Relaxed structures: amorphous Zr57Hf33Nb10 oxide

A learned potential made each cell by melting and quenching, and DFT then relaxed it at 0 K.

A cell of the glass, with its volume free (Hf11Nb4O70Zr19), relaxed in r2SCAN+rVV10:
104
Lattice="10.9417 0 0 0 10.9417 0 0 0 10.9417" pbc="T T T"
O 1.357 6.381 0.02
Nb 8.891 8.028 0.049
Nb 0.782 9.777 0.596
O 8.98 6.152 0.7
Hf 0.71 2.106 1.088
O 7.471 8.543 1.085
Zr 4.363 0.936 1.151
O 10.775 8.253 1.244
O 5.367 2.774 1.319
O 10.861 3.957 1.289
O 6.244 0.331 1.479
O 2.706 2.245 1.623
Zr 5.769 7.328 1.581
Hf 3.923 4.135 1.712
O 7.916 4.089 1.813
O 0.163 0.211 1.873
Hf 7.287 2.191 1.938
Zr 1.654 7.067 1.872
O 2.05 9.259 1.895
O 3.791 7.55 2.025
O 2.261 5.093 2.473
O 5.138 5.452 2.563
O 8.612 0.819 2.678
Zr 8.949 5.661 2.734
O 7.292 6.736 2.858
O 3.789 0.147 2.971
O 10.939 6.329 2.973
O 0.636 2.284 3.122
O 5.762 8.896 3.16
Zr 6.919 10.604 3.401
Zr 3.586 9.033 3.503
Zr 0.675 4.283 3.575
O 4.064 3.35 3.679
O 6.441 1.758 3.777
Zr 10.177 10.929 3.845
Hf 2.575 1.728 3.944
O 2.012 7.693 3.944
O 8.403 9.425 3.964
O 9.59 4.257 4.119
Zr 4.802 5.116 4.622
O 1.231 0.343 4.66
O 9.082 6.778 4.711
Hf 7.09 7.681 4.656
O 4.893 7.349 4.844
Zr 0.276 7.46 4.948
O 1.843 3.316 5.007
O 10.778 9.395 5.17
O 9.406 1.108 5.33
O 0.626 5.445 5.349
O 6.687 5.668 5.275
O 6.201 10.64 5.388
Hf 5.475 1.712 5.535
O 3.274 9.449 5.473
O 3.626 1.232 5.553
O 3.341 5.607 6.037
O 5.353 3.666 6.051
Hf 9.547 5.175 6.057
Zr 1.488 10.236 6.421
O 8.274 3.502 6.475
Zr 3.759 7.655 6.53
O 7.308 8.344 6.532
O 1.737 8.015 6.694
Zr 1.901 4.322 6.795
Nb 9.638 2.147 6.857
O 10.772 3.664 6.932
O 10.462 6.935 6.902
Zr 6.678 4.689 7.234
O 0.289 0.95 7.406
O 6.316 1.33 7.377
Hf 6.514 10.114 7.37
O 8.233 5.95 7.455
O 4.888 8.947 7.631
O 2.717 2.837 7.782
Zr 8.921 7.928 7.837
O 0.011 9.314 7.943
O 5.284 6.03 7.974
O 8.415 10.011 8.068
O 2.703 10.708 8.121
O 8.898 1.585 8.473
O 1.245 5.409 8.461
Hf 1.056 7.487 8.645
O 3.232 7.38 8.736
Zr 10.106 10.882 8.909
O 6.604 3.817 9.079
Zr 2.493 1.554 9.215
O 5.745 10.64 9.308
Zr 6.291 1.722 9.396
Zr 3.859 9.44 9.415
O 10.203 7.243 9.492
O 7.773 7.851 9.509
O 9.465 4.348 9.67
Nb 4.691 6.27 9.74
O 4.388 1.972 9.955
O 1.703 8.954 10.028
O 0.678 0.643 10.344
O 1.376 3.055 10.257
Hf 0.345 4.803 10.273
O 4.853 8 10.617
O 9.766 9.801 10.613
Hf 7.832 4.454 10.689
O 3.782 5.004 10.72
O 3.245 10.839 10.807
O 7.655 2.313 10.861
O 6.276 5.919 10.892

A cell of the glass, with its volume free (Hf11Nb2O65Zr19), relaxed in r2SCAN+rVV10:
97
Lattice="10.6906 0 0 0 10.6906 0 0 0 10.6906" pbc="T T T"
Zr 5.708 10.447 0.011
O 1.667 2.116 0.127
O 2.255 8.736 0.208
O 10.591 7.887 0.323
Zr 2.587 0.153 0.449
O 5.552 7.324 0.399
Zr 8.689 8.711 0.354
O 8.558 0.833 0.548
Zr 2.259 4.156 0.511
Zr 10.304 2.023 0.792
O 0.183 4.007 1.117
O 7.917 6.947 1.107
O 0.549 0.187 1.202
O 5.904 1.514 1.39
O 4.178 3.583 1.37
Zr 9.285 5.308 1.498
O 4.308 9.704 1.491
O 6.973 9.72 1.656
Hf 1.597 7.207 1.76
O 8.361 3.555 2.041
O 3.074 1.035 2.224
O 2.253 5.211 2.315
Hf 7.592 0.873 2.391
O 3.594 7.404 2.524
Zr 5.686 7.966 2.467
O 10.506 6.599 2.616
O 9.486 9.07 2.593
O 9.641 1.279 2.778
O 1.548 9.029 2.793
Zr 4.497 2.312 2.952
Nb 0.093 10.395 3.03
Hf 3.324 9.978 3.455
O 6.526 2.503 3.591
O 8.401 5.634 3.581
O 5.497 6.269 3.827
O 7.288 8.22 3.772
Zr 3.498 5.622 3.92
Nb 7.843 3.824 3.995
Hf 9.146 7.479 3.971
O 5.123 9.286 3.998
O 1.576 0.451 4.113
O 7.607 0.324 4.438
O 4.165 0.934 4.446
O 3.911 3.549 4.435
O 2 6.621 4.65
O 9.11 2.865 4.853
O 10.113 10.238 4.957
Hf 6.608 9.514 5.421
O 6.931 4.448 5.576
O 2.674 9.119 5.626
O 10.199 7.395 5.672
Hf 8.994 1.078 5.839
Zr 6.066 6.384 5.901
O 7.744 7.788 6.029
Hf 1.236 10.583 6.015
O 4.175 5.717 6.115
Hf 4.144 1.973 6.194
Zr 1.451 7.337 6.411
O 5.296 8.246 6.489
O 5.38 0.199 6.583
O 0.116 1.362 6.892
O 8.226 10.181 7.036
O 2.838 0.599 7.12
O 2.583 2.986 7.082
O 0.434 9.199 7.2
O 5.212 3.245 7.311
O 1.649 5.582 7.35
O 8.057 1.951 7.397
O 9.182 4.441 7.438
Zr 9.112 8.321 7.448
Zr 4.027 9.523 7.363
Zr 7.22 3.811 7.637
O 6.816 5.833 7.724
Zr 3.424 4.733 7.784
O 2.594 8.096 8.227
O 10.655 7.169 8.332
Zr 1.313 1.962 8.556
Zr 10.416 5.184 8.67
O 4.627 6.126 8.939
Hf 8.336 0.652 9.047
O 8.157 7.551 9.131
O 1.153 3.914 9.227
O 1.573 0.028 9.291
O 4.602 9.312 9.314
O 9.679 9.662 9.302
Hf 0.848 8.787 9.36
O 6.519 1.418 9.531
O 10.024 1.875 9.451
O 3.658 3.755 9.613
O 6.616 4.132 9.695
Zr 6.856 6.206 9.8
O 7.296 9.708 9.787
Zr 3.796 7.512 10.041
O 4.092 1.086 10.171
O 9.008 5.232 10.17
Hf 5.227 2.794 10.401
O 2.228 6.192 10.654

A cell of the glass, with its volume free (Hf10Nb4O66Zr18), relaxed in r2SCAN+rVV10:
98
Lattice="10.7256 0 0 0 10.7256 0 0 0 10.7256" pbc="T T T"
O 9.708 2.344 0.05
O 5.029 7.577 0.319
O 9.547 7.795 0.274
O 9.766 10.501 0.404
Nb 3.22 0.09 0.727
O 1.732 3.294 0.878
O 7.34 2.852 0.992
Zr 3.064 4.87 1.066
O 1.507 6.273 1.173
O 1.083 8.788 1.216
Zr 8.232 1.05 1.338
O 5.001 4.376 1.293
Zr 5.982 9.318 1.291
O 1.477 0.868 1.362
O 3.845 1.694 1.506
O 7.228 6.158 1.45
O 6.19 0.598 1.652
O 3.631 9.384 1.809
Zr 5.704 2.614 2.22
O 7.952 9.616 2.17
O 3.685 6.4 2.347
Zr 10.1 9.538 2.254
O 9.899 0.907 2.585
Hf 2.205 7.747 2.601
Nb 1.98 2.284 2.748
Zr 5.699 5.995 2.679
O 5.83 8.149 2.888
O 3.134 3.772 3.11
O 9.416 7.736 3.312
O 7.579 1.914 3.482
O 0.48 3.172 3.462
O 6.259 4.168 3.494
O 0.904 9.128 3.716
O 2.415 0.836 3.833
O 0.998 6.582 3.964
O 7.288 6.455 4.137
Zr 7.433 8.584 4.114
O 4.886 2.039 4.225
Zr 9.475 2.007 4.222
O 3.248 8.431 4.308
O 9.334 9.9 4.433
O 9.383 4.025 4.817
O 4.589 5.615 4.774
O 6.505 10.178 4.84
Nb 10.369 7.859 4.909
Zr 7.525 4.748 5.002
Hf 0.737 4.797 5.024
Hf 4.101 3.704 5.112
Zr 2.198 10.008 5.131
Zr 6.374 1.279 5.402
O 0.107 1.119 5.49
O 2.125 3.174 5.463
Hf 3.927 7.243 5.81
O 5.867 7.809 5.846
O 8.368 1.371 5.951
O 6.138 3.537 6.04
O 10.185 6.251 5.983
O 8.611 8.244 5.955
O 2.249 5.83 6.142
O 0.5 9.219 6.256
Zr 9.418 10.438 6.416
O 2.399 0.546 6.828
O 2.959 8.801 6.819
O 7.52 5.623 6.916
Hf 1.107 2.078 6.978
O 0.446 4.156 6.972
O 3.917 3.807 7.228
O 5.645 0.915 7.262
Zr 7.111 7.73 7.409
O 4.212 6.297 7.672
Zr 5.726 4.6 7.828
O 8.895 3.424 7.937
Hf 9.57 5.311 7.897
O 7.934 9.794 7.877
Zr 2.313 4.938 7.997
O 10.72 0.591 8.087
Hf 1.743 9.752 8.166
O 5.412 8.722 8.386
O 8.783 7.296 8.564
O 1.657 2.942 8.803
Zr 6.162 10.678 8.826
O 0.618 5.896 8.904
O 6.277 6.369 9.048
O 0.161 8.841 8.986
O 6.181 3.348 9.178
Nb 4.366 7.398 9.367
O 2.62 8.238 9.493
Hf 9.078 9.435 9.637
Hf 8.101 3.057 9.714
O 2.187 0.264 9.757
O 7.699 0.849 9.848
O 3.327 5.536 9.83
O 8.752 5.019 9.877
Zr 0.825 1.886 10.349
Zr 0.74 7.357 10.381
O 7.233 8.857 10.364
O 4.788 10.462 10.366
Hf 7.822 6.685 10.459

A cell of the glass, with its volume free (Hf11Nb4O68Zr18), relaxed in r2SCAN+rVV10:
101
Lattice="11.0184 0 0 0 11.0184 0 0 0 11.0184" pbc="T T T"
O 7.54 6.145 0.006
O 8.944 3.876 0.244
Zr 9.194 7.492 0.239
O 2.037 5.519 0.273
O 1.899 9.623 0.526
O 1.447 1.36 0.609
Zr 1.633 3.539 0.582
O 4.99 5.416 0.816
Hf 5.916 7.243 0.756
Hf 1.461 7.456 0.811
O 5.684 9.354 0.805
O 3.666 7.755 1.069
O 4.763 1.613 1.436
Zr 3.006 0.322 1.484
O 7.767 8.1 1.708
O 10.628 7.855 1.765
Zr 4.756 3.732 1.898
O 7.775 0.254 2.067
O 6.849 3.261 2.098
O 0.124 3.566 2.212
Hf 9.035 3.783 2.191
O 2.777 3.601 2.346
Nb 6.744 9.819 2.361
O 8.758 5.607 2.799
O 1.849 7.189 2.826
O 5.645 7.264 2.833
O 3.269 9.912 2.821
Zr 3.696 7.907 3.229
Hf 6.77 1.711 3.303
O 5.551 10.853 3.339
O 2.386 1.181 3.384
O 8.818 2.302 3.5
Hf 7.598 7.001 3.629
Hf 1.382 2.908 3.747
O 5.15 4.601 3.707
Zr 0.072 7.795 3.742
O 0.531 9.696 3.949
O 7.072 9.02 4.17
O 4.949 1.855 4.351
O 9.178 7.946 4.399
Hf 3.741 0.127 4.576
O 0.035 1.847 4.823
O 3.686 6.523 4.814
O 4.071 9.052 4.918
O 0.08 6.218 5.022
O 8.982 0.039 5.1
O 7.059 2.654 5.132
O 2.005 4.051 5.184
Nb 5.099 5.503 5.347
O 6.96 6.092 5.296
Zr 0.229 10.896 5.458
Hf 8.981 2.079 5.583
Zr 8.402 9.297 5.824
O 2.17 10.694 6.041
O 3.302 1.839 6.183
Zr 5.496 2.013 6.362
O 4.915 10.995 6.364
O 9.629 3.774 6.484
O 4.711 4.028 6.526
O 10.508 9.327 6.492
Zr 10.203 5.745 6.642
Hf 4.827 8.865 6.716
O 8.88 7.433 6.941
Zr 2.618 3.62 6.974
O 5.166 6.894 6.999
O 6.769 8.865 7.045
O 10.08 1.245 7.186
O 7.396 1.356 7.156
O 0.727 4.571 7.57
Hf 2.932 0.447 7.769
O 0.242 6.991 7.967
Zr 7.158 6.983 8.03
O 8.697 10.127 8.019
O 1.631 2.11 8.066
Zr 10.693 2.854 8.272
O 3.812 9.538 8.287
O 4.514 1.758 8.414
Zr 10.136 8.624 8.391
O 8.776 5.474 8.534
O 3.055 5.015 8.591
Nb 8.374 0.799 8.698
O 6.308 5.207 8.673
O 8.578 2.897 8.83
O 1.302 10.53 8.765
Hf 1.221 5.759 9.285
O 8.364 7.98 9.419
O 10.057 1.124 9.752
Nb 7.874 4.364 9.798
Zr 4.641 5.025 9.833
O 2.17 7.63 9.822
O 6.945 0.698 9.912
O 5.131 7.325 9.868
O 0.472 3.866 9.971
Zr 5.173 1.612 10.325
O 6.141 3.469 10.327
Zr 3.665 8.912 10.264
O 10.294 9.256 10.406
O 3.81 0.031 10.523
Zr 0.485 10.882 10.459
O 10.838 6.577 10.618
O 3.644 3.33 10.809

A cell of the glass, with its volume free (Hf11Nb2O65Zr19), relaxed in r2SCAN+rVV10:
97
Lattice="10.601 0 0 0 10.601 0 0 0 10.601" pbc="T T T"
O 0.709 1.461 0.233
O 8.354 1.683 0.237
Nb 2.403 0.067 0.449
O 2.529 7.15 0.408
O 3.423 4.188 0.505
Zr 6.38 5.766 0.625
O 3.896 9.567 0.709
O 0.451 4.706 0.798
O 5.866 1.613 0.928
Zr 8.164 8.367 0.868
O 3.027 1.75 1.069
O 10.039 7.428 1.097
O 9.253 10.122 1.402
O 4.958 7.189 1.605
O 6.709 9.578 1.721
Zr 4.641 3.045 1.768
O 1.388 9.86 1.769
Zr 7.528 0.859 1.929
Hf 3.09 6.513 2.215
O 7.528 6.816 2.154
O 5.91 4.621 2.325
Zr 10.119 5.698 2.25
O 9.415 1.767 2.437
O 8.678 4.304 2.641
O 1.21 6.726 3.004
Hf 0.05 0.152 3.084
O 3.324 4.778 3.108
Zr 5.507 8.564 3.147
O 3.429 7.974 3.538
O 6.885 1.764 3.553
O 4.107 2.44 3.684
O 0.83 2 3.807
Zr 7.202 5.351 3.781
O 10.209 8.946 3.928
O 4.809 10.321 3.945
Nb 9.703 2.818 3.952
O 0.158 4.501 3.952
O 7.284 9.321 4.18
O 1.823 10.314 4.225
Zr 1.541 8.287 4.42
O 8.77 6.61 4.543
O 5.93 7.038 4.533
O 9.216 0.741 4.679
Hf 3.292 0.965 4.79
Zr 3.88 4.318 4.93
Hf 6.556 0.494 5.04
O 8.339 4.063 5.068
O 5.858 4.481 5.216
Hf 8.76 8.554 5.387
Zr 10.032 5.308 5.704
O 0.403 7.078 5.816
O 3.649 6.104 6.015
O 10.2 2.697 6.129
O 3.101 2.887 6.066
O 4.844 0.725 6.152
O 7.367 1.933 6.335
O 2.323 8.579 6.296
O 7.642 10.048 6.492
O 1.189 4.727 6.581
Hf 5.579 6.907 6.575
O 2.325 0.782 6.746
O 10.161 9.575 6.697
Zr 9.208 0.913 6.773
Zr 7.177 3.844 6.882
O 7.462 7.673 6.926
Zr 2.002 6.573 7.233
Zr 1.326 2.786 7.282
O 8.76 5.226 7.299
O 5.825 5.276 7.675
Zr 1.434 9.805 7.708
O 5.08 8.309 7.932
Hf 4.137 1.173 7.961
O 5.435 2.769 8.109
O 0.182 1.025 8.183
Zr 7.096 9.241 8.401
O 8.197 0.615 8.625
O 2.768 5.333 8.571
O 8.057 3.344 8.718
O 0.142 6.441 8.745
O 2.328 8.046 8.704
O 5.715 0.27 8.925
O 2.883 2.658 8.883
O 0.412 3.575 8.998
Zr 4.383 4.381 9.073
Hf 9.429 4.866 9.146
O 2.955 10.557 9.097
Hf 6.775 2.001 9.631
O 8.823 9.028 9.61
O 0.759 9.634 9.84
O 4.879 6.17 9.916
Zr 4.283 8.074 9.943
Hf 9.727 0.381 10.013
O 6.496 8.118 10.149
Zr 0.786 7.624 10.198
O 5.952 3.849 10.443
O 8.244 5.789 10.425
Hf 1.651 3.231 10.594

A cell of the glass, with its volume free (Hf10Nb4O66Zr18), relaxed in r2SCAN+rVV10:
98
Lattice="10.7907 0 0 0 10.7907 0 0 0 10.7907" pbc="T T T"
Hf 8.923 4.193 0.055
O 10.387 0.944 0.291
O 2.427 10.13 0.382
O 10.629 5.261 0.49
O 1.809 2.391 0.69
O 10.756 9.133 0.732
O 8.246 9.643 0.791
Zr 8.359 0.901 0.87
O 5.207 10.09 0.874
O 4.427 1.707 1.131
O 1.757 7.352 1.133
O 2.168 4.717 1.361
O 7.914 5.093 1.551
O 9.573 7.07 1.575
O 4.665 7.279 1.64
O 4.754 4.661 1.806
O 9.787 3.324 1.852
Hf 0.347 1.852 2.008
Zr 3.361 3.185 2.115
Zr 1.768 9.21 2.094
Zr 6.266 5.943 2.153
O 6.959 1.136 2.28
Zr 3.034 6.21 2.309
Nb 9.047 8.674 2.342
Zr 5.119 0.342 2.617
O 7.199 7.753 2.625
O 9.406 0.752 2.711
Zr 9.899 5.29 2.831
O 1.213 0.253 2.883
O 0.003 8.815 3.216
O 1.674 2.688 3.402
O 3.469 10.076 3.433
O 2.5 7.759 3.612
O 4.164 1.896 3.715
O 3.345 4.842 3.852
O 0.777 5.746 3.863
O 8.203 9.458 4.018
O 6.466 5.714 4.132
O 9.221 6.996 4.079
Hf 8.007 0.736 4.216
O 9.02 4.313 4.337
Zr 2.296 0.964 4.43
O 6.026 0.194 4.541
O 6.922 2.52 4.753
Zr 7.278 7.649 4.772
Hf 0.284 7.66 4.864
Hf 3.304 8.815 5.156
O 5.441 8.47 5.322
Zr 7.464 4.356 5.442
Hf 2.203 4.868 5.444
O 1.415 9.511 5.407
Hf 5.193 1.82 5.635
O 9.074 0.599 5.876
O 3.778 0.147 5.973
O 1.006 1.222 5.951
O 3.233 2.7 6.017
O 1.829 6.849 6.038
O 0.508 4.058 6.054
O 9.953 8.494 6.267
O 7.445 6.283 6.372
Zr 10.512 10.346 6.732
O 5.84 3.47 6.912
O 8.593 3.238 7.103
O 3.628 8.543 7.147
O 6.165 0.857 7.241
O 3.348 5.191 7.163
Zr 5.402 9.674 7.168
Nb 2.269 1.69 7.464
Nb 10.254 4.088 7.593
O 9.672 5.773 7.586
O 7.139 8.751 7.71
O 1.232 0.196 8.157
O 1.499 3.151 8.24
Zr 2.347 7.229 8.161
Nb 4.638 4.404 8.345
Zr 7.699 6.517 8.393
Zr 7.228 2.256 8.459
O 5.676 5.837 8.526
O 3.556 1.344 8.747
O 9.605 10.286 8.697
O 1.059 8.47 9.15
O 4.855 9.794 9.117
O 1.165 5.883 9.213
O 7.831 4.755 9.289
O 5.592 2.736 9.392
O 10.342 3.54 9.46
O 9.154 7.586 9.524
Hf 8.041 9.33 9.475
O 3.625 7.216 9.617
O 7.003 0.414 9.786
O 3.471 4.249 9.776
O 6.686 7.729 10.09
Zr 0.772 10.375 10.054
Hf 4.919 0.809 10.154
Zr 1.483 4.11 10.277
O 8.138 2.426 10.373
Hf 0.125 7.205 10.596
Zr 4.888 8.3 10.624
